Relaxed structures from a DFT study of a free-standing (-111) film of 5 cation layers cut from monoclinic (P21/c) ZrO2; with 1 NH3 taken up on each face per 44 Å² cell

They can include metastable forms, forms that only their symmetry keeps from distorting, and reference structures, such as a clean host or a free molecule. Many lattices were held, and may come from another functional. Learned potentials proposed many of the starting structures, and made any amorphous part.

A film (6 H, 2 N, 40 O and 20 Zr atoms), relaxed in r2SCAN+rVV10:
68
Lattice="6.7597 0 0 3.2553 6.5656 0 0 0 32.7" pbc="T T F"
H 5.894 0.973 6.994
H 4.261 1.035 7.19
N 5.133 0.762 7.629
H 8.39 6.312 7.795
O 8.589 4.496 8.792
O 5.607 3.546 9.209
O 0.424 0.106 9.32
O 3.415 2.319 9.6
Zr 3.618 4.458 9.715
Zr 5.462 1.553 9.859
O 7.343 6.522 10.136
Zr 2.137 0.845 10.265
Zr 7.21 4.455 10.266
O 7.388 2.283 10.704
O 5.208 5.387 10.965
O 2.424 4.459 11.314
O 5.159 1.935 11.901
O 2.366 1.136 12.319
O 6.955 4.253 12.527
Zr 7.127 2.058 12.845
O 3.435 6.558 12.924
Zr 5.417 5.63 13.098
Zr 8.894 5.007 13.295
Zr 3.893 2.065 13.533
O 4.117 4.104 13.498
O 7.378 6.427 13.848
O 1.906 2.967 14.062
O 5.844 2.136 14.433
O 5.18 6.161 15.102
O 9.125 5.294 15.483
O 3.654 1.855 15.694
Zr 7.135 6.214 16.014
O 6.929 4.162 16.077
Zr 2.141 3.268 16.26
Zr 5.625 2.616 16.438
O 7.596 1.722 16.621
Zr 3.885 6.236 16.684
O 4.111 4.029 17.004
O 5.4 0.59 17.216
O 5.84 6.289 17.597
O 1.921 3.747 18.266
O 5.86 2.918 18.637
O 3.642 6.023 18.851
O 3.649 1.781 19.202
Zr 3.872 3.821 19.166
Zr 5.63 0.878 19.404
Zr 2.348 0.255 19.601
O 7.585 5.893 19.773
Zr 7.398 3.828 19.854
O 0.811 1.631 20.172
O 5.399 4.748 20.38
O 2.607 3.951 20.798
O 5.343 1.422 21.386
O 2.559 0.496 21.734
O 7.138 3.599 21.994
Zr 7.318 1.427 22.433
Zr 5.631 5.037 22.435
O 3.68 5.925 22.565
Zr 2.306 4.33 22.84
Zr 4.15 1.423 22.985
O 4.352 3.563 23.099
O 7.345 5.776 23.379
O 2.161 2.337 23.489
O 5.939 1.386 23.908
H 9.391 6.131 24.911
N 2.632 5.115 25.073
H 3.503 4.84 25.511
H 8.629 4.902 25.706

A film (6 H, 2 N, 40 O and 20 Zr atoms), relaxed in r2SCAN+rVV10:
68
Lattice="6.7597 0 0 3.2553 6.5656 0 0 0 33" pbc="T T F"
H 5.886 1.005 7.011
H 4.252 1.065 7.203
N 5.123 0.792 7.644
H 8.379 6.342 7.808
O 8.575 4.521 8.807
O 5.594 3.571 9.229
O 0.409 0.134 9.338
O 3.402 2.349 9.627
Zr 3.603 4.487 9.733
Zr 5.448 1.58 9.876
O 7.325 6.549 10.14
Zr 2.124 0.868 10.284
Zr 7.196 4.484 10.282
O 7.377 2.31 10.726
O 5.194 5.412 10.986
O 2.405 4.503 11.33
O 5.15 1.939 11.921
O 2.357 1.153 12.341
O 6.943 4.277 12.548
Zr 7.117 2.079 12.862
O 0.173 0.017 12.974
Zr 5.406 5.65 13.128
Zr 8.884 5.024 13.318
O 4.1 4.119 13.495
Zr 3.884 2.082 13.555
O 7.371 6.443 13.884
O 1.895 2.984 14.082
O 5.831 2.187 14.448
O 5.179 6.127 15.141
O 9.121 5.293 15.516
O 3.649 1.863 15.715
Zr 7.128 6.219 16.051
O 6.931 4.174 16.17
Zr 2.139 3.273 16.287
Zr 5.626 2.603 16.462
O 7.582 1.719 16.591
Zr 3.878 6.245 16.726
O 4.122 4.026 17.044
O 5.394 0.594 17.249
O 5.827 6.363 17.635
O 1.947 3.651 18.304
O 5.859 2.886 18.681
O 3.639 5.999 18.88
Zr 3.891 3.803 19.181
O 3.68 1.773 19.37
Zr 5.635 0.845 19.492
Zr 2.358 0.226 19.659
O 7.571 5.84 19.731
Zr 7.382 3.794 19.868
O 0.841 1.594 20.215
O 5.384 4.74 20.433
O 2.602 4.021 20.806
O 5.406 1.171 21.497
O 2.6 0.426 21.845
O 7.13 3.537 21.958
Zr 7.334 1.372 22.513
Zr 5.692 4.986 22.507
Zr 2.336 4.299 22.769
O 3.757 5.87 22.861
O 4.369 3.482 23.04
Zr 4.176 1.404 23.145
O 7.477 5.606 23.445
O 2.157 2.384 23.508
O 6.014 1.504 23.975
N 3.722 1.011 25.475
H 3.947 0.03 25.611
H 2.783 1.208 25.803
H 4.396 1.566 25.989

A film (6 H, 2 N, 40 O and 20 Zr atoms), relaxed in r2SCAN+rVV10:
68
Lattice="6.7597 0 0 3.2553 6.5656 0 0 0 33.2" pbc="T T F"
H 3.365 4.393 6.981
H 4.976 4.75 7.189
H 3.808 5.923 7.39
N 4.033 4.941 7.51
O 8.497 4.4 8.995
O 0.271 0.334 9.519
O 5.59 3.541 9.461
Zr 3.57 4.533 9.829
O 3.969 0.065 10.03
O 3.382 2.47 10.008
Zr 5.408 1.629 10.202
Zr 7.17 4.568 10.449
Zr 2.054 0.941 10.461
O 7.379 2.396 11.02
O 5.15 5.507 11.123
O 9.081 4.839 11.46
O 5.156 1.843 12.172
O 2.364 1.166 12.543
O 6.908 4.329 12.75
Zr 7.126 2.123 13.102
O 0.188 0.084 13.31
Zr 5.39 5.687 13.324
O 4.053 4.133 13.529
Zr 8.872 5.071 13.478
Zr 3.858 2.112 13.787
O 7.368 6.477 14.114
O 1.891 3.033 14.285
O 5.792 2.332 14.654
O 5.193 6.016 15.36
O 9.12 5.285 15.735
O 3.633 1.869 15.919
Zr 7.13 6.209 16.261
Zr 2.133 3.284 16.515
O 6.946 4.182 16.492
O 7.569 1.701 16.705
Zr 5.623 2.599 16.682
Zr 3.878 6.24 16.937
O 4.121 4.014 17.278
O 5.393 0.599 17.462
O 5.816 6.432 17.838
O 1.961 3.554 18.542
O 5.862 2.852 18.913
O 3.639 5.974 19.083
Zr 3.894 3.772 19.409
Zr 5.64 0.814 19.72
O 3.698 1.751 19.666
Zr 2.361 0.197 19.874
O 7.565 5.801 19.89
Zr 7.385 3.763 20.095
O 0.842 1.556 20.448
O 5.387 4.719 20.654
O 2.595 4.039 21.025
O 5.428 1.051 21.737
O 2.6 0.38 22.074
O 7.13 3.492 22.177
Zr 7.339 1.321 22.747
Zr 5.694 4.945 22.735
Zr 2.34 4.259 22.995
O 4.368 3.419 23.193
O 3.779 5.823 23.162
Zr 4.179 1.356 23.368
O 2.159 2.347 23.735
O 7.478 5.553 23.678
O 6.011 1.486 24.202
N 3.714 0.944 25.686
H 7.203 6.529 25.805
H 2.769 1.125 26.005
H 4.375 1.497 26.219
